Relaxed point defects in Be4MgN3 (P-3m1)

Each is one defect in a periodic cell, named by the atoms that it adds and removes. Nearby atoms may have rearranged, and its site needn't be the most stable one. Unless it was free, the lattice is the bulk crystal's, which may come from another functional.

One N vacancy (Be72Mg18N53), relaxed in r2SCAN:
143
Lattice="-8.6788 0 0 4.3394 -7.5161 0 -13.0182 7.5161 16.7356" pbc="T T T"
Be -5.781 -5.013 1.068
Be -2.897 -5.013 1.068
Be 0 -5.017 1.075
Be -7.227 -2.502 1.075
Be -4.339 -2.49 1.061
Be -1.452 -2.502 1.075
Be -8.679 0.005 1.068
Be -5.773 -0.007 1.061
Be -2.906 -0.007 1.061
N -4.339 -5.846 2.129
N -1.445 -5.844 2.132
N 1.445 -5.844 2.132
N -5.788 -3.34 2.132
N -2.891 -3.34 2.132
N 0 -3.34 2.147
N -7.233 -0.837 2.132
N -4.339 -0.835 2.141
N -1.446 -0.837 2.132
Be -7.234 -4.175 2.622
Be -4.339 -4.172 2.616
Be -1.445 -4.175 2.622
Be -8.679 -1.672 2.622
Be -5.785 -1.67 2.623
Be -2.893 -1.67 2.623
Be -10.129 0.833 2.616
Be -7.229 0.833 2.616
Be -4.339 0.835 2.623
Be -8.679 1.67 3.948
Be -8.679 -3.34 3.953
Be -5.786 -3.341 3.953
Be -2.892 -3.341 3.953
Be -10.124 -0.835 3.953
Be -7.233 -0.835 3.953
Be -4.339 -0.835 3.954
Be -11.571 1.671 3.953
Be -5.786 1.671 3.953
N -7.231 -4.176 4.382
N -4.339 -4.175 4.377
N -1.448 -4.176 4.382
N -8.679 -1.669 4.382
N -5.786 -1.671 4.381
N -2.892 -1.671 4.381
N -10.125 0.835 4.377
N -7.232 0.835 4.377
N -4.339 0.836 4.381
Mg -10.125 -2.506 5.836
Mg -7.233 -2.506 5.836
Mg -4.339 -2.506 5.836
Mg -11.571 0 5.836
Mg -8.679 0 5.835
Mg -5.786 0 5.836
Mg -13.018 2.506 5.836
Mg -10.125 2.505 5.835
Mg -7.232 2.505 5.835
N -8.679 -3.34 7.179
N -5.785 -3.341 7.18
N -2.894 -3.341 7.18
N -10.125 -0.834 7.18
N -7.233 -0.834 7.18
N -4.339 -0.835 7.176
N -11.571 1.67 7.18
N -8.679 1.67 7.179
N -5.787 1.67 7.18
Be -11.572 -1.67 7.691
Be -8.679 -1.671 7.692
Be -5.786 -1.67 7.691
Be -13.018 0.835 7.691
Be -10.122 0.837 7.692
Be -7.236 0.837 7.692
Be -14.464 3.341 7.692
Be -11.572 3.341 7.692
Be -8.679 3.337 7.692
Be -8.679 -3.34 9.002
Be -5.788 -3.338 8.998
Be -2.891 -3.338 8.998
Be -10.126 -0.838 8.998
Be -7.231 -0.838 8.998
Be -4.339 -0.835 8.993
Be -11.575 1.671 8.998
Be -8.679 1.67 9.013
Be -5.783 1.671 8.998
N -11.572 -1.67 9.43
N -8.679 -1.671 9.434
N -5.786 -1.67 9.43
N -13.018 0.835 9.43
N -10.125 0.835 9.439
N -7.233 0.835 9.439
N -14.464 3.341 9.434
N -11.572 3.341 9.434
N -8.679 3.34 9.439
Mg -10.123 -2.506 10.901
Mg -7.234 -2.506 10.901
Mg -4.339 -2.499 10.881
Mg -11.577 -0.003 10.881
Mg -8.679 -0.029 10.884
Mg -5.78 -0.003 10.881
Mg -13.018 2.508 10.901
Mg -10.15 2.52 10.884
Mg -7.208 2.52 10.884
N -13.018 -0.835 12.228
N -10.12 -0.826 12.223
N -7.238 -0.826 12.223
N -14.475 1.67 12.223
N -11.561 1.67 12.223
N -15.917 4.166 12.223
N -13.018 4.176 12.234
N -10.12 4.166 12.223
Be -11.581 -1.665 12.768
Be -8.679 -1.668 12.771
Be -5.776 -1.665 12.768
Be -13.018 0.824 12.768
Be -10.267 0.753 12.812
Be -7.091 0.753 12.812
Be -14.466 3.34 12.771
Be -11.57 3.34 12.771
Be -8.679 3.504 12.812
Be -10.117 -0.857 14.217
Be -7.24 -0.857 14.217
Be -13.018 -0.835 14.179
Be -14.45 1.688 14.217
Be -11.587 1.688 14.217
Be -15.888 4.18 14.217
Be -13.018 4.176 14.167
Be -10.148 4.18 14.217
Be -8.679 1.67 14.266
N -15.909 0.834 14.446
N -10.127 0.834 14.446
N -17.358 3.343 14.446
N -13.018 0.836 14.46
N -14.461 3.343 14.466
N -11.575 3.343 14.466
N -18.805 5.845 14.46
N -15.91 5.845 14.46
N -13.018 5.842 14.466
Be -13.018 0.8 16.01
Be -15.95 0.857 16.006
Be -10.087 0.857 16.006
Be -17.358 3.296 16.006
Be -14.419 3.367 16.016
Be -11.618 3.367 16.016
Be -13.018 5.793 16.016
Be -18.774 5.863 16.01
Be -15.941 5.863 16.01
